Relaxed structures: Pm-3m CoAl(110) on Pm-3m RuAl(110)

9 cells of CoAl(110) on 8 of RuAl(110), with [2-21] along [1-10]; the film is strained by −0.3% and −0.3% in the plane and +0.2% along its normal. The learned potential PET-MAD placed the film on the substrate, for up to three pairs of terminations. DFT then relaxed up to 6 Å on each side of the interface, with the rest of the substrate held and the rest of the film rigid, and the same atoms of each slab alone.

The interface (102 Al, 54 Co and 48 Ru atoms), relaxed in r2SCAN+rVV10:
204
Lattice="0 8.4249 0 -11.9146 0 0 0 0 35.84" pbc="T T F"
Ru -11.911 2.103 6.562
Ru -8.933 2.103 6.562
Ru -5.954 2.103 6.562
Ru -2.975 2.103 6.562
Al -10.422 4.21 6.596
Al -7.444 4.21 6.596
Al -4.465 4.21 6.596
Al -1.486 4.21 6.596
Ru -11.911 6.316 6.562
Ru -8.933 6.316 6.562
Ru -5.954 6.316 6.562
Ru -2.975 6.316 6.562
Al -10.422 8.422 6.596
Al -7.444 8.422 6.596
Al -4.465 8.422 6.596
Al -1.486 8.422 6.596
Al -10.423 2.102 8.634
Al -7.445 2.102 8.634
Al -4.466 2.102 8.634
Al -1.487 2.102 8.634
Al -10.423 6.315 8.634
Al -7.445 6.315 8.634
Al -4.466 6.315 8.634
Al -1.487 6.315 8.634
Ru -11.913 4.208 8.668
Ru -8.934 4.208 8.668
Ru -5.955 4.208 8.668
Ru -2.977 4.208 8.668
Ru -11.913 8.421 8.668
Ru -8.934 8.421 8.668
Ru -5.955 8.421 8.668
Ru -2.977 8.421 8.668
Ru -11.913 2.105 10.737
Ru -8.934 2.105 10.737
Ru -5.956 2.105 10.737
Ru -2.977 2.105 10.737
Ru -11.913 6.317 10.737
Ru -8.934 6.317 10.737
Ru -5.956 6.317 10.737
Ru -2.977 6.317 10.737
Al -10.424 4.211 10.753
Al -7.445 4.211 10.753
Al -4.467 4.211 10.753
Al -1.488 4.211 10.753
Al -10.424 8.423 10.753
Al -7.445 8.423 10.753
Al -4.467 8.423 10.753
Al -1.488 8.423 10.753
Al -10.432 2.115 12.835
Al -7.443 2.104 12.836
Al -4.46 2.095 12.84
Ru -8.93 4.214 12.839
Ru 0 4.22 12.84
Al -10.402 6.322 12.838
Al -4.489 6.313 12.837
Al -1.488 6.319 12.837
Ru -5.958 8.418 12.838
Ru -2.977 8.415 12.839
Ru -11.9 0.002 12.864
Ru -8.939 0.005 12.859
Al -1.489 2.106 12.851
Ru -5.953 4.205 12.867
Ru -2.992 4.21 12.862
Al -7.446 6.316 12.854
Al -1.508 0.008 14.935
Ru -8.949 2.119 14.927
Ru -5.949 2.083 14.934
Al -10.419 4.238 14.923
Al -1.472 4.21 14.935
Ru -11.883 6.349 14.922
Ru -3.012 6.289 14.922
Al -7.418 8.42 14.946
Al -4.471 8.4 14.928
Al -10.409 0.026 15.015
Ru -11.901 2.12 14.957
Ru -2.983 2.096 14.957
Al -7.476 4.21 14.96
Al -4.477 4.175 15.019
Ru -8.925 6.341 14.967
Ru -5.965 6.29 14.97
Al -1.5 6.338 16.794
Al -7.471 2.115 16.883
Al -10.399 2.074 16.986
Al -4.487 2.114 16.986
Al -1.466 2.109 16.961
Al -4.504 6.166 16.987
Al -10.386 6.455 17.009
Ru -8.779 0.017 17.121
Ru -6.092 4.152 17.135
Ru -11.902 4.271 17.122
Ru -9.066 4.281 17.106
Al -7.435 6.297 17.103
Ru -5.845 8.364 17.114
Ru -3.005 8.395 17.129
Ru -0.09 0.004 17.19
Ru -2.87 4.191 17.205
Al -7.944 4.358 19.237
Co -6.016 5.869 19.241
Co -8.821 6.617 19.228
Co -2.019 0.154 19.312
Al -9.476 0.607 19.333
Co -4.759 1.106 19.27
Al -0.101 1.564 19.299
Co -7.394 2.012 19.255
Al -2.828 2.467 19.288
Co -10.062 2.93 19.28
Al -5.368 3.435 19.327
Co -0.901 3.844 19.309
Al -10.728 5.177 19.275
Al -4.087 7.284 19.294
Co -11.396 7.542 19.321
Al -6.89 8.103 19.269
Co -3.465 4.914 19.351
Al -1.457 6.199 19.37
Al -8.737 2.486 21.248
Al -7.42 6.228 21.232
Co -8.095 0.143 21.299
Al -3.444 0.624 21.276
Co -10.724 1.062 21.318
Al -6.091 1.544 21.256
Co -1.46 2.011 21.312
Co -4.113 2.968 21.318
Al -11.39 3.405 21.27
Co -6.746 3.888 21.293
Al -2.134 4.356 21.31
Co -9.383 4.809 21.289
Al -4.79 5.328 21.295
Co -0.125 5.734 21.318
Co -2.792 6.713 21.323
Al -10.054 7.128 21.282
Co -5.449 7.649 21.297
Al -0.784 8.088 21.309
Co -2.125 0.142 23.291
Al -9.4 0.608 23.296
Co -4.775 1.083 23.282
Al -0.137 1.546 23.297
Co -7.419 2.014 23.273
Al -2.784 2.482 23.297
Co -10.06 2.946 23.279
Al -5.437 3.42 23.295
Co -0.794 3.885 23.29
Al -8.08 4.353 23.285
Co -3.453 4.827 23.291
Al -10.716 5.282 23.291
Co -6.104 5.759 23.282
Al -1.459 6.226 23.298
Co -8.734 6.695 23.28
Al -4.118 7.171 23.293
Co -11.382 7.626 23.29
Al -6.757 8.1 23.287
Co -8.079 0.142 25.28
Al -3.447 0.61 25.291
Co -10.727 1.078 25.28
Al -6.095 1.546 25.291
Co -1.46 2.014 25.28
Al -8.742 2.482 25.291
Co -4.108 2.95 25.28
Al -11.39 3.418 25.291
Co -6.756 3.886 25.28
Al -2.123 4.354 25.291
Co -9.403 4.822 25.28
Al -4.771 5.29 25.291
Co -0.137 5.758 25.28
Al -7.418 6.226 25.291
Co -2.784 6.695 25.28
Al -10.066 7.162 25.291
Co -5.432 7.631 25.28
Al -0.799 8.098 25.291
Co -2.123 0.141 27.24
Co -4.77 1.078 27.24
Co -7.418 2.014 27.24
Co -10.066 2.95 27.24
Co -0.799 3.886 27.24
Co -3.446 4.822 27.24
Co -6.094 5.758 27.24
Co -8.742 6.694 27.24
Co -11.39 7.63 27.24
Al -9.404 0.61 27.286
Al -0.138 1.546 27.286
Al -2.785 2.482 27.286
Al -5.433 3.418 27.286
Al -8.081 4.354 27.286
Al -10.728 5.29 27.286
Al -1.461 6.226 27.286
Al -4.109 7.162 27.286
Al -6.757 8.098 27.286
Co -8.078 0.146 29.179
Co -10.726 1.083 29.179
Co -1.459 2.019 29.179
Co -4.107 2.955 29.179
Co -6.754 3.891 29.179
Co -9.402 4.827 29.179
Co -0.135 5.763 29.179
Co -2.783 6.699 29.179
Co -5.43 7.635 29.179
Al -3.445 0.616 29.34
Al -6.093 1.552 29.34
Al -8.74 2.488 29.34
Al -11.388 3.424 29.34
Al -2.121 4.36 29.34
Al -4.769 5.296 29.34
Al -7.417 6.232 29.34
Al -10.064 7.168 29.34
Al -0.797 8.104 29.34

The strained slab of Pm-3m CoAl(110) alone (54 Al and 54 Co atoms), relaxed in r2SCAN+rVV10:
108
Lattice="0 8.4249 0 -11.9146 0 0 0 0 24" pbc="T T F"
Al -9.407 0.609 6.906
Al -0.14 1.545 6.906
Al -2.788 2.481 6.906
Al -5.435 3.417 6.906
Al -8.083 4.354 6.906
Al -10.731 5.29 6.906
Al -1.464 6.226 6.906
Al -4.111 7.162 6.906
Al -6.759 8.098 6.906
Co -2.126 0.141 7.088
Co -4.773 1.077 7.088
Co -7.421 2.013 7.088
Co -10.069 2.949 7.088
Co -0.802 3.885 7.088
Co -3.449 4.821 7.088
Co -6.097 5.758 7.088
Co -8.745 6.694 7.088
Co -11.393 7.63 7.088
Co -8.083 0.14 9.021
Al -3.45 0.608 8.991
Co -10.731 1.076 9.021
Al -6.097 1.544 8.991
Co -1.464 2.012 9.021
Al -8.745 2.48 8.991
Co -4.112 2.948 9.021
Al -11.393 3.416 8.991
Co -6.759 3.884 9.021
Al -2.126 4.352 8.991
Co -9.407 4.821 9.021
Al -4.774 5.288 8.991
Co -0.14 5.757 9.021
Al -7.421 6.225 8.991
Co -2.788 6.693 9.021
Al -10.069 7.161 8.991
Co -5.436 7.629 9.021
Al -0.802 8.097 8.991
Co -2.126 0.14 11.002
Al -9.407 0.608 10.99
Co -4.774 1.076 11.002
Al -0.14 1.544 10.99
Co -7.421 2.012 11.002
Al -2.788 2.48 10.99
Co -10.069 2.948 11.002
Al -5.436 3.416 10.99
Co -0.802 3.884 11.002
Al -8.083 4.352 10.99
Co -3.45 4.82 11.002
Al -10.731 5.288 10.99
Co -6.097 5.756 11.002
Al -1.464 6.224 10.99
Co -8.745 6.692 11.002
Al -4.112 7.16 10.99
Co -11.393 7.628 11.002
Al -6.759 8.097 10.99
Co -8.083 0.139 12.988
Al -3.45 0.607 12.998
Co -10.731 1.075 12.988
Al -6.098 1.543 12.998
Co -1.464 2.011 12.988
Al -8.746 2.479 12.998
Co -4.111 2.948 12.988
Al -11.393 3.415 12.998
Co -6.759 3.884 12.988
Al -2.127 4.351 12.998
Co -9.407 4.82 12.988
Al -4.774 5.288 12.998
Co -0.14 5.756 12.988
Al -7.422 6.224 12.998
Co -2.788 6.692 12.988
Al -10.07 7.16 12.998
Co -5.435 7.628 12.988
Al -0.803 8.096 12.998
Co -2.126 0.139 14.947
Co -4.774 1.075 14.947
Co -7.421 2.011 14.947
Co -10.069 2.947 14.947
Co -0.802 3.883 14.947
Co -3.45 4.819 14.947
Co -6.098 5.755 14.947
Co -8.745 6.692 14.947
Co -11.393 7.628 14.947
Al -9.408 0.607 14.993
Al -0.141 1.543 14.993
Al -2.789 2.479 14.993
Al -5.436 3.415 14.993
Al -8.084 4.351 14.993
Al -10.732 5.287 14.993
Al -1.465 6.224 14.993
Al -4.112 7.16 14.993
Al -6.76 8.096 14.993
Co -8.082 0.144 16.886
Co -10.729 1.08 16.886
Co -1.462 2.016 16.886
Co -4.11 2.952 16.886
Co -6.758 3.888 16.886
Co -9.405 4.824 16.886
Co -0.138 5.76 16.886
Co -2.786 6.696 16.886
Co -5.434 7.633 16.886
Al -3.448 0.613 17.047
Al -6.096 1.549 17.047
Al -8.744 2.485 17.047
Al -11.391 3.421 17.047
Al -2.125 4.357 17.047
Al -4.772 5.293 17.047
Al -7.42 6.23 17.047
Al -10.068 7.166 17.047
Al -0.801 8.102 17.047
